Relaxed structures from a DFT study of one Ag atom on free-standing monolayer GaSe with one Se vacancy in the upper face

They can include metastable forms and reference structures, such as a clean host or a free molecule. Learned potentials proposed many of the starting structures, and made any amorphous part.

A slab (2 Ga and 2 Se atoms), relaxed in r2SCAN+rVV10:
4
Lattice="3.7507 0 0 -1.8754 3.2482 0 0 0 19" pbc="T T F"
Se 1.875 1.083 7.124
Ga 0 2.165 8.284
Ga 0 2.165 10.716
Se 1.875 1.083 11.876

A slab (1 Ag, 32 Ga and 31 Se atoms, net moment 1 μB), relaxed in r2SCAN+rVV10:
64
Lattice="15.0029 0 0 -7.5014 12.9929 0 0 0 19" pbc="T T F"
Se 14.916 0.003 7.121
Se 1.834 3.226 7.132
Se 5.576 3.231 7.131
Se 9.324 3.243 7.114
Se 13.08 3.266 7.074
Se -0.021 6.474 7.127
Se 3.724 6.473 7.15
Se 7.46 6.491 7.128
Se 11.219 6.493 7.113
Se -1.888 9.721 7.132
Se 1.859 9.728 7.124
Se 5.593 9.731 7.116
Se 9.376 9.729 7.084
Se -3.782 12.953 7.105
Se -0.05 12.975 7.121
Se 3.683 12.981 7.079
Ga 1.824 1.035 8.239
Ga 7.494 10.812 8.234
Ga 5.576 1.061 8.278
Ga 9.331 1.072 8.265
Ga 13.019 1.116 8.278
Ga -0.054 4.304 8.277
Ga 3.703 4.303 8.301
Ga 7.453 4.322 8.281
Ga 11.211 4.323 8.258
Ga -1.899 7.552 8.28
Ga 1.846 7.566 8.288
Ga 5.594 7.58 8.296
Ga 9.344 7.577 8.266
Ga -3.77 10.799 8.283
Ga -0.015 10.811 8.282
Ga 3.727 10.837 8.271
Ga 1.877 0.911 10.665
Ga 5.595 1.06 10.711
Ga 9.317 1.081 10.697
Ga 13.019 1.151 10.72
Ga -0.055 4.282 10.711
Ga 3.691 4.282 10.736
Ga 7.442 4.327 10.712
Ga 11.191 4.34 10.69
Ga -1.883 7.538 10.711
Ga 1.858 7.565 10.716
Ga 5.611 7.603 10.73
Ga 9.357 7.556 10.699
Ga -3.728 10.776 10.723
Ga 0.01 10.808 10.713
Ga 7.66 10.828 10.659
Ga 3.757 10.858 10.703
Se 1.794 3.11 11.846
Se 5.687 9.832 11.839
Se 11.165 0.012 11.883
Se 5.58 3.221 11.881
Se 9.321 3.248 11.854
Se 13.038 3.306 11.897
Se -0.005 6.454 11.867
Se 3.728 6.478 11.875
Se 7.474 6.495 11.872
Se 11.221 6.489 11.866
Se -5.583 9.684 11.907
Se -1.85 9.702 11.871
Se 1.897 9.735 11.865
Se -3.745 12.936 11.9
Se -0.04 12.974 11.871
Ag 7.391 12.988 11.926

A slab (1 Ag, 32 Ga and 31 Se atoms, net moment 1 μB), relaxed in r2SCAN+rVV10:
64
Lattice="15.0029 0 0 -7.5014 12.9929 0 0 0 19" pbc="T T F"
Ag -0.071 2.246 6.3
Se -5.605 9.713 7.823
Se 5.573 9.714 7.816
Se -7.452 12.977 7.754
Se 3.765 0.014 7.876
Se 7.527 0.012 7.939
Se 5.642 3.242 7.891
Se 9.397 3.228 7.909
Se -3.744 6.483 7.914
Se -0.016 6.495 7.908
Se 3.733 6.502 7.887
Se 7.506 6.479 7.887
Se -1.882 9.752 7.886
Se 1.857 9.751 7.895
Se 1.849 3.267 7.953
Se 3.804 12.99 7.956
Se -1.837 3.205 8.081
Ga 5.627 7.582 9.025
Ga 9.372 7.587 9.042
Ga 7.483 10.746 8.973
Ga -3.768 10.832 9.028
Ga 1.874 1.039 9.082
Ga 5.625 1.077 9.073
Ga 9.42 1.071 9.109
Ga 7.52 4.32 9.059
Ga 3.808 4.36 9.054
Ga 11.201 4.353 9.115
Ga -1.881 7.601 9.073
Ga 1.858 7.595 9.063
Ga -0.013 10.825 9.071
Ga 3.746 10.799 9.074
Ga 13.232 0.947 9.18
Ga 0.023 4.404 9.185
Ga 7.288 11.081 11.433
Ga 1.515 1.125 11.525
Ga 5.556 1.085 11.506
Ga 9.495 1.058 11.541
Ga 3.739 4.323 11.492
Ga 7.535 4.309 11.492
Ga -1.905 7.625 11.507
Ga 1.844 7.607 11.5
Ga 5.628 7.584 11.456
Ga 9.336 7.638 11.476
Ga -0.043 10.842 11.502
Ga 3.74 10.828 11.512
Ga -3.846 10.885 11.457
Ga 13.805 0.682 11.552
Ga 11.326 4.267 11.552
Ga -0.01 4.381 11.61
Se 9.221 9.877 12.545
Se 7.498 0.018 12.633
Se 3.559 0.056 12.586
Se -1.795 3.109 12.615
Se 5.627 3.258 12.639
Se 3.741 6.508 12.61
Se 7.495 6.492 12.62
Se 11.228 6.514 12.626
Se 5.605 9.72 12.636
Se -1.964 9.805 12.635
Se 3.95 12.98 12.61
Se 9.408 3.234 12.676
Se 1.883 3.286 12.687
Se -0.032 6.571 12.7
Se 1.839 9.766 12.655

A slab (1 Ag, 32 Ga and 31 Se atoms, net moment 1 μB), relaxed in r2SCAN+rVV10:
64
Lattice="15.0029 0 0 -7.5014 12.9929 0 0 0 19" pbc="T T F"
Ag 7.5 10.747 6.293
Se 3.742 0.003 7.938
Se 11.261 0.003 7.945
Se -1.855 3.243 7.936
Se 1.853 3.249 7.928
Se 5.616 3.232 7.942
Se 9.385 3.231 7.944
Se -0.002 6.511 7.937
Se 3.739 6.477 7.945
Se 7.5 6.457 7.929
Se 11.26 6.474 7.947
Se -1.877 9.753 7.919
Se 1.872 9.753 7.919
Se 7.502 12.919 7.861
Se 7.501 0.008 7.968
Se 5.616 9.713 7.978
Se 9.384 9.711 7.976
Ga 1.848 1.073 9.103
Ga 5.611 1.076 9.119
Ga 9.389 1.076 9.122
Ga 13.158 1.067 9.112
Ga 0 4.348 9.119
Ga 3.729 4.303 9.101
Ga 7.501 4.288 9.104
Ga 11.272 4.301 9.105
Ga 5.628 7.511 9.107
Ga 9.371 7.511 9.108
Ga -1.875 7.593 9.098
Ga 1.87 7.593 9.098
Ga -3.718 10.848 9.106
Ga -0.002 10.823 9.098
Ga 3.713 10.846 9.11
Ga 7.5 10.813 9.266
Ga 13.663 1.039 11.537
Ga 1.355 1.062 11.53
Ga 3.714 4.298 11.533
Ga 7.501 4.285 11.538
Ga 11.288 4.294 11.536
Ga -1.887 7.624 11.53
Ga 1.88 7.623 11.53
Ga 5.64 7.581 11.541
Ga 9.356 7.584 11.542
Ga -3.816 10.85 11.542
Ga -0.005 10.842 11.53
Ga 3.806 10.846 11.546
Ga 5.521 1.07 11.552
Ga 9.48 1.068 11.555
Ga -0.002 4.396 11.559
Ga 7.487 11.086 11.715
Se 3.494 0.041 12.597
Se 11.503 0.037 12.6
Se 7.498 0.015 12.662
Se -1.828 3.239 12.689
Se 1.83 3.249 12.692
Se 5.601 3.235 12.696
Se 9.4 3.233 12.699
Se -3.748 6.492 12.663
Se 3.742 6.492 12.663
Se 7.499 6.462 12.682
Se -0.004 6.571 12.694
Se 5.637 9.733 12.707
Se 9.351 9.742 12.701
Se -1.906 9.795 12.681
Se 1.894 9.793 12.682

A slab (1 Ag, 32 Ga and 31 Se atoms, net moment 1 μB), relaxed in r2SCAN+rVV10:
64
Lattice="15.0029 0 0 -7.5014 12.9929 0 0 0 19" pbc="T T F"
Ag 5.553 11.945 6.3
Se 3.816 0.013 7.825
Se 1.904 3.323 7.82
Se -7.435 12.971 7.755
Se 7.545 0.016 7.915
Se 5.673 3.268 7.889
Se 9.434 3.256 7.91
Se -3.719 6.482 7.941
Se 0.014 6.524 7.897
Se 3.765 6.523 7.889
Se 7.544 6.499 7.892
Se -5.601 9.739 7.874
Se -1.856 9.762 7.887
Se 1.897 9.774 7.909
Se -1.817 3.217 7.959
Se 5.624 9.771 7.951
Se 11.339 0.003 8.079
Ga 5.645 1.097 9.044
Ga 1.964 1.153 8.978
Ga 3.778 4.344 9.027
Ga -3.735 10.855 9.028
Ga 9.363 1.131 9.114
Ga 7.549 4.335 9.06
Ga 11.313 4.315 9.111
Ga 0.051 4.364 9.077
Ga 5.658 7.529 9.055
Ga -1.851 7.607 9.072
Ga 1.881 7.601 9.065
Ga 9.411 7.598 9.073
Ga 0.007 10.837 9.074
Ga 7.568 10.861 9.082
Ga 13.327 1.072 9.18
Ga 3.729 10.786 9.183
Ga 1.568 1.158 11.437
Ga 5.581 1.105 11.478
Ga 3.775 4.343 11.459
Ga 7.565 4.328 11.494
Ga 11.361 4.261 11.543
Ga 0.021 4.359 11.515
Ga -1.88 7.626 11.503
Ga 1.865 7.61 11.502
Ga 5.655 7.607 11.494
Ga 9.367 7.654 11.506
Ga -0.025 10.845 11.508
Ga -3.821 10.897 11.457
Ga 7.313 11.132 11.525
Ga 13.84 0.718 11.554
Ga 9.499 1.068 11.551
Ga 3.734 10.825 11.609
Se 3.583 0.085 12.545
Se 7.503 0.028 12.626
Se 11.447 0.016 12.612
Se -1.739 3.102 12.614
Se 1.913 3.296 12.64
Se 5.654 3.271 12.623
Se -3.74 6.51 12.635
Se 3.764 6.515 12.613
Se 7.522 6.505 12.64
Se -1.943 9.809 12.636
Se 9.261 9.897 12.587
Se 9.434 3.244 12.677
Se -0.008 6.536 12.658
Se 5.627 9.733 12.688
Se 1.826 9.753 12.7

A slab (1 Ag, 32 Ga and 31 Se atoms, net moment 1 μB), relaxed in r2SCAN+rVV10:
64
Lattice="15.0029 0 0 -7.5014 12.9929 0 0 0 19" pbc="T T F"
Ag 5.582 11.882 6.305
Se 0.034 0.025 7.763
Se 1.893 3.321 7.775
Se -3.679 12.972 7.775
Se 13.134 3.221 7.918
Se 5.653 3.266 7.869
Se 9.397 3.257 7.893
Se -0.011 6.499 7.883
Se 3.754 6.525 7.884
Se 7.517 6.516 7.895
Se 11.238 6.492 7.945
Se -1.879 9.734 7.884
Se 1.878 9.746 7.903
Se 9.354 9.772 7.924
Se 0.024 12.983 7.881
Se 5.631 9.795 8.028
Se 3.791 12.972 8.019
Ga 1.998 1.153 8.944
Ga 5.631 1.084 9.006
Ga 0.026 4.328 9.034
Ga 3.753 4.336 9.008
Ga 7.519 4.345 9.048
Ga -3.739 10.853 9.038
Ga 9.334 1.118 9.072
Ga 13.248 1.081 9.141
Ga 11.276 4.316 9.091
Ga 5.635 7.529 9.077
Ga -1.872 7.581 9.068
Ga 1.857 7.573 9.058
Ga 9.373 7.613 9.094
Ga -0.015 10.815 9.057
Ga 7.561 10.946 9.148
Ga 3.685 10.793 9.185
Ga 1.694 0.96 11.407
Ga 5.599 1.089 11.44
Ga 3.739 4.302 11.442
Ga 9.411 1.064 11.509
Ga 11.315 4.242 11.525
Ga 0.008 4.258 11.468
Ga 7.528 4.351 11.481
Ga 1.832 7.548 11.493
Ga -1.892 7.568 11.497
Ga 5.627 7.626 11.514
Ga 9.33 7.685 11.527
Ga -0.047 10.805 11.493
Ga -3.803 10.868 11.473
Ga 13.448 0.661 11.559
Ga 3.677 10.786 11.611
Ga 7.309 11.356 11.562
Se 3.704 0.042 12.583
Se 13.225 3.027 12.59
Se 1.883 3.171 12.575
Se 5.637 3.255 12.595
Se -0.031 6.433 12.633
Se 3.738 6.479 12.607
Se 11.232 6.486 12.628
Se -1.94 9.744 12.636
Se 9.237 9.946 12.591
Se -0.021 12.99 12.606
Se 9.386 3.234 12.652
Se 7.493 6.517 12.656
Se 1.784 9.69 12.695
Se 5.621 9.783 12.663
Se 3.764 12.97 12.669

A slab (1 Ag, 32 Ga and 31 Se atoms, net moment 1 μB), relaxed in r2SCAN+rVV10:
64
Lattice="15.0029 0 0 -7.5014 12.9929 0 0 0 19" pbc="T T F"
Se 5.613 3.232 7.133
Se 9.381 3.233 7.132
Se -1.859 3.27 7.094
Se 1.853 3.263 7.107
Se -3.741 6.486 7.117
Se 0 6.518 7.133
Se 3.738 6.482 7.123
Se 7.499 6.472 7.118
Se -5.607 9.711 7.074
Se 5.606 9.711 7.079
Se -1.88 9.759 7.132
Se 1.878 9.757 7.131
Se 7.493 12.933 7.127
Se -3.763 12.988 7.135
Se 3.753 12.989 7.124
Se 7.497 0.01 7.154
Ga 1.839 1.086 8.246
Ga 13.145 1.096 8.242
Ga 5.605 1.074 8.305
Ga 9.392 1.074 8.301
Ga 3.735 4.319 8.28
Ga 7.497 4.311 8.283
Ga 11.263 4.322 8.272
Ga -0.005 4.351 8.287
Ga -1.883 7.592 8.283
Ga 1.88 7.593 8.286
Ga 5.621 7.565 8.267
Ga 9.378 7.566 8.263
Ga 7.502 10.728 8.279
Ga -3.777 10.814 8.281
Ga 0 10.831 8.292
Ga 3.774 10.819 8.277
Ga 5.579 1.075 10.739
Ga 9.421 1.077 10.734
Ga 1.754 1.205 10.672
Ga 13.242 1.229 10.668
Ga 3.744 4.339 10.713
Ga 7.497 4.299 10.714
Ga 11.252 4.343 10.704
Ga -0.005 4.399 10.729
Ga 5.621 7.546 10.699
Ga 9.381 7.542 10.694
Ga -1.888 7.614 10.715
Ga 1.888 7.616 10.717
Ga 7.52 10.711 10.72
Ga -3.801 10.826 10.715
Ga 0.003 10.841 10.719
Ga 3.804 10.834 10.71
Se 11.388 0.025 11.847
Se 3.615 0.019 11.852
Se 7.501 0.011 11.878
Se 5.607 3.242 11.883
Se 9.391 3.244 11.877
Se -1.875 3.328 11.909
Se 1.86 3.312 11.907
Se -3.745 6.492 11.87
Se 3.742 6.492 11.875
Se 7.501 6.466 11.855
Se 0 6.561 11.878
Se 5.613 9.676 11.892
Se 9.402 9.659 11.902
Se -1.893 9.783 11.868
Se 1.9 9.787 11.869
Ag 7.486 12.913 11.926

A slab (1 Ag, 32 Ga and 31 Se atoms, net moment 1 μB), relaxed in r2SCAN+rVV10:
64
Lattice="15.0029 0 0 -7.5014 12.9929 0 0 0 19" pbc="T T F"
Se -1.913 3.362 6.972
Se 1.909 3.363 6.971
Se -5.545 9.677 7.045
Se 5.542 9.677 7.049
Se -3.704 12.924 7.034
Se 3.7 12.924 7.034
Se 5.625 3.219 7.13
Se 9.374 3.219 7.129
Se -0.002 6.5 7.119
Se 3.761 6.49 7.12
Se 11.237 6.49 7.12
Se -0.002 12.955 7.106
Se 7.499 6.491 7.167
Se -1.865 9.731 7.154
Se 1.861 9.73 7.153
Se -0.001 0.2 7.509
Ga 2.122 1.275 8.17
Ga 12.878 1.274 8.169
Ga -0.001 4.312 8.207
Ga 5.627 1.03 8.254
Ga 9.372 1.031 8.254
Ga 3.755 4.349 8.253
Ga 7.5 4.314 8.277
Ga 11.244 4.349 8.253
Ga -1.888 7.56 8.274
Ga 1.884 7.56 8.275
Ga 5.611 7.62 8.271
Ga 9.387 7.622 8.27
Ga -3.806 10.767 8.263
Ga -0.001 10.801 8.295
Ga 3.8 10.767 8.263
Ag 7.501 10.716 8.391
Ga 7.5 12.843 10.043
Ga 2.091 1.126 10.605
Ga 12.909 1.125 10.604
Ga 5.631 1.025 10.695
Ga 9.369 1.025 10.695
Ga -0.001 4.255 10.652
Ga 3.737 4.285 10.689
Ga 7.5 4.278 10.7
Ga 11.262 4.285 10.689
Ga -1.879 7.532 10.701
Ga 1.875 7.532 10.702
Ga 5.604 7.508 10.712
Ga 9.395 7.51 10.711
Ga -3.778 10.777 10.712
Ga -0.001 10.791 10.718
Ga 3.773 10.777 10.711
Ga 7.501 10.441 10.852
Se 5.613 3.195 11.845
Se 9.387 3.195 11.846
Se -0.002 6.418 11.83
Se 1.858 3.187 11.864
Se 13.142 3.186 11.862
Se 3.734 6.431 11.88
Se 7.5 6.44 11.863
Se 11.264 6.431 11.878
Se -1.88 9.698 11.864
Se 1.877 9.698 11.865
Se -3.741 12.94 11.901
Se 3.737 12.94 11.901
Se -0.002 12.956 11.882
Se -5.565 9.644 12.029
Se 5.562 9.644 12.026

A slab (1 Ag, 32 Ga and 31 Se atoms, net moment 1 μB), relaxed in r2SCAN+rVV10:
64
Lattice="15.0029 0 0 -7.5014 12.9929 0 0 0 19" pbc="T T F"
Se -5.573 9.676 6.91
Se -3.664 12.98 6.91
Se 1.827 3.348 6.98
Se 3.716 6.516 7.029
Se 5.515 9.736 6.979
Se 7.543 0.024 7.094
Se 11.26 0.019 7.116
Se 13.115 3.231 7.116
Se 5.609 3.269 7.064
Se 11.252 6.448 7.096
Se -0.036 6.493 7.097
Se 7.474 6.501 7.063
Se -1.877 9.745 7.056
Se 1.86 9.777 7.097
Se 9.386 3.243 7.161
Se -7.412 12.941 7.249
Ga 2.089 1.201 8.082
Ga 7.505 10.583 8.082
Ga -3.777 10.842 8.137
Ga 5.634 1.088 8.192
Ga 7.481 4.342 8.244
Ga 3.715 4.364 8.194
Ga -1.903 7.589 8.241
Ga 1.851 7.593 8.218
Ga 5.58 7.593 8.194
Ga 9.375 7.569 8.192
Ga -0.023 10.846 8.241
Ga 9.388 1.081 8.335
Ga 13.114 1.09 8.296
Ga -0.037 4.334 8.289
Ga 11.259 4.32 8.335
Ga 3.729 10.857 8.289
Ga 14.801 0.116 10.121
Ga 1.987 1.269 10.512
Ga 7.395 10.636 10.512
Ga 5.562 1.1 10.626
Ga 3.702 4.37 10.632
Ga 1.828 7.606 10.64
Ga 5.568 7.601 10.632
Ga 9.33 7.625 10.627
Ga -3.835 10.875 10.576
Ga 7.477 4.345 10.669
Ga -0.111 4.353 10.736
Ga -1.93 7.616 10.669
Ga -0.06 10.856 10.668
Ga 3.676 10.911 10.736
Ga 9.362 1.055 10.779
Ag 12.734 1.31 10.769
Ga 11.268 4.357 10.78
Se 3.644 0.032 11.767
Se 7.385 0.023 11.828
Se 1.837 3.286 11.828
Se 5.568 3.267 11.783
Se 3.705 6.522 11.802
Se 7.456 6.537 11.783
Se -0.031 6.565 11.812
Se 11.173 6.585 11.829
Se 1.8 9.737 11.811
Se -1.978 9.803 11.778
Se 5.574 9.758 11.828
Se 9.295 9.82 11.768
Se 9.331 3.274 11.857
Se -1.901 3.477 12.09
Se 3.54 12.899 12.09

A slab (1 Ag, 32 Ga and 31 Se atoms, net moment 1 μB), relaxed in r2SCAN+rVV10:
64
Lattice="15.0029 0 0 -7.5014 12.9929 0 0 0 19" pbc="T T F"
Se 5.549 9.693 7.02
Se 3.674 12.958 7.031
Se 7.471 0.003 7.148
Se 1.851 3.246 7.141
Se 9.375 3.245 7.145
Se -1.867 3.295 7.071
Se -3.745 6.496 7.126
Se 3.733 6.467 7.145
Se 7.497 6.496 7.142
Se -5.573 9.721 7.054
Se 1.863 9.739 7.147
Se -3.76 12.974 7.134
Se 5.605 3.237 7.163
Se -0.001 6.485 7.17
Se -1.885 9.75 7.167
Se 7.433 12.943 7.237
Ga 1.889 1.087 8.287
Ga 5.602 1.07 8.317
Ga 9.374 1.064 8.281
Ga 12.94 1.16 8.27
Ga -0.02 4.31 8.321
Ga 3.727 4.318 8.317
Ga 7.496 4.329 8.294
Ga 11.266 4.333 8.281
Ga -1.882 7.577 8.304
Ga 1.875 7.577 8.304
Ga 5.604 7.586 8.274
Ga 9.387 7.589 8.274
Ga 7.478 10.597 8.261
Ga -3.78 10.821 8.312
Ga -0.003 10.83 8.304
Ga 3.761 10.833 8.256
Ag 0.032 0.018 10.098
Ga 9.406 1.077 10.718
Ga 13.012 1.266 10.738
Ga 7.5 4.331 10.72
Ga 11.255 4.35 10.717
Ga -1.874 7.586 10.733
Ga 1.892 7.597 10.729
Ga 5.632 7.609 10.711
Ga 9.391 7.578 10.711
Ga 7.585 10.626 10.724
Ga 0.019 10.838 10.729
Ga 3.813 10.864 10.703
Ga 5.63 1.078 10.753
Ga 2.05 1.203 10.788
Ga -0.012 4.328 10.763
Ga 3.75 4.346 10.753
Ga -3.771 10.827 10.755
Se 7.519 0.009 11.889
Se 11.278 0.016 11.914
Se 5.627 3.251 11.896
Se 9.382 3.25 11.864
Se -3.749 6.502 11.884
Se 0.014 6.518 11.886
Se 3.765 6.513 11.888
Se 7.504 6.503 11.858
Se -1.861 9.757 11.883
Se 1.92 9.775 11.861
Se 5.645 9.752 11.912
Se -1.905 3.334 11.975
Se 1.874 3.288 11.98
Se -5.576 9.682 11.967
Se -3.736 12.981 11.973

A slab (1 Ag, 32 Ga and 31 Se atoms, net moment 1 μB), relaxed in r2SCAN+rVV10:
64
Lattice="15.0029 0 0 -7.5014 12.9929 0 0 0 19" pbc="T T F"
Ag 7.503 11.158 6.694
Se -0.002 0.613 6.755
Se -5.518 9.624 7.438
Se 5.515 9.623 7.433
Se 7.5 0.006 7.506
Se 5.615 3.243 7.498
Se 9.385 3.243 7.498
Se -1.919 3.359 7.506
Se 1.915 3.359 7.505
Se 7.5 6.441 7.539
Se -3.747 6.49 7.529
Se 3.744 6.49 7.529
Se -0.002 6.556 7.477
Se -1.873 9.757 7.494
Se 1.869 9.758 7.495
Se -3.77 12.967 7.458
Se 3.767 12.967 7.459
Ga 1.734 1.075 8.402
Ga 13.266 1.075 8.405
Ga 5.595 1.076 8.639
Ga 9.405 1.075 8.64
Ga -0.002 4.403 8.639
Ga 3.769 4.341 8.698
Ga 7.5 4.261 8.684
Ga 11.23 4.341 8.699
Ga 5.624 7.5 8.709
Ga 9.375 7.499 8.71
Ga -1.871 7.602 8.672
Ga 1.868 7.602 8.671
Ga -3.747 10.828 8.656
Ga -0.003 10.831 8.656
Ga 3.745 10.827 8.655
Ga 7.497 9.899 9.075
Ga 1.493 0.975 10.879
Ga 13.514 0.968 10.88
Ga 5.553 1.081 11.071
Ga 9.448 1.08 11.071
Ga 3.741 4.301 11.115
Ga 7.5 4.285 11.12
Ga 11.26 4.3 11.116
Ga -0.002 4.381 11.062
Ga -1.877 7.6 11.108
Ga 1.873 7.599 11.108
Ga 5.645 7.616 11.149
Ga 9.354 7.616 11.15
Ga -3.797 10.821 11.086
Ga -0.003 10.835 11.083
Ga 3.793 10.819 11.086
Ga 7.494 11.131 11.207
Se 3.521 0.041 12.087
Se 11.479 0.039 12.086
Se -1.808 3.139 12.131
Se 1.806 3.142 12.132
Se 7.5 0.015 12.206
Se -1.894 9.782 12.247
Se 1.888 9.782 12.245
Se 5.608 3.216 12.28
Se 9.392 3.216 12.28
Se -3.737 6.49 12.267
Se -0.002 6.522 12.271
Se 3.733 6.49 12.267
Se 7.499 6.469 12.267
Se -5.65 9.793 12.302
Se 5.642 9.789 12.306

A slab (32 Ga and 31 Se atoms), relaxed in r2SCAN+rVV10:
63
Lattice="15.0029 0 0 -7.5014 12.9929 0 0 0 19" pbc="T T F"
Se 7.471 12.977 7.002
Se 1.843 3.238 7.224
Se 5.599 3.233 7.242
Se 9.345 3.233 7.241
Se 13.101 3.238 7.223
Se -0.03 6.488 7.219
Se 7.472 6.477 7.242
Se -1.898 9.725 7.22
Se 1.839 9.725 7.219
Se 5.59 9.728 7.223
Se 9.353 9.728 7.223
Se -3.777 12.971 7.224
Se 3.718 12.971 7.223
Se 3.723 6.479 7.257
Se 11.221 6.479 7.258
Se -0.03 12.979 7.258
Ga 1.778 1.027 8.298
Ga 13.164 1.028 8.3
Ga 7.472 10.889 8.297
Ga 5.584 1.068 8.399
Ga 9.36 1.068 8.398
Ga -0.03 4.329 8.38
Ga 3.716 4.303 8.398
Ga 7.472 4.314 8.406
Ga 11.227 4.303 8.398
Ga -1.896 7.568 8.394
Ga 1.837 7.568 8.393
Ga 5.604 7.573 8.398
Ga 9.339 7.573 8.398
Ga -3.769 10.804 8.38
Ga -0.03 10.801 8.394
Ga 3.709 10.805 8.379
Ga 1.577 0.913 10.749
Ga 7.47 11.12 10.748
Ga 13.371 0.909 10.751
Ga 5.55 1.069 10.829
Ga 9.395 1.069 10.828
Ga -0.03 4.31 10.808
Ga 3.7 4.273 10.829
Ga 7.472 4.314 10.841
Ga 11.244 4.272 10.828
Ga -1.898 7.568 10.827
Ga 1.838 7.567 10.827
Ga 5.622 7.603 10.828
Ga 9.321 7.602 10.829
Ga -3.786 10.814 10.807
Ga -0.03 10.803 10.827
Ga 3.726 10.814 10.807
Se 1.788 3.112 11.921
Se 13.156 3.111 11.921
Se 5.672 9.839 11.921
Se 9.271 9.84 11.92
Se -3.915 12.987 11.92
Se 3.855 12.987 11.921
Se 5.587 3.227 11.998
Se 9.357 3.226 11.998
Se -0.03 6.468 11.988
Se 3.722 6.48 11.965
Se 7.471 6.492 11.998
Se 11.221 6.479 11.965
Se -1.917 9.736 11.988
Se 1.857 9.735 11.988
Se -0.029 12.979 11.965
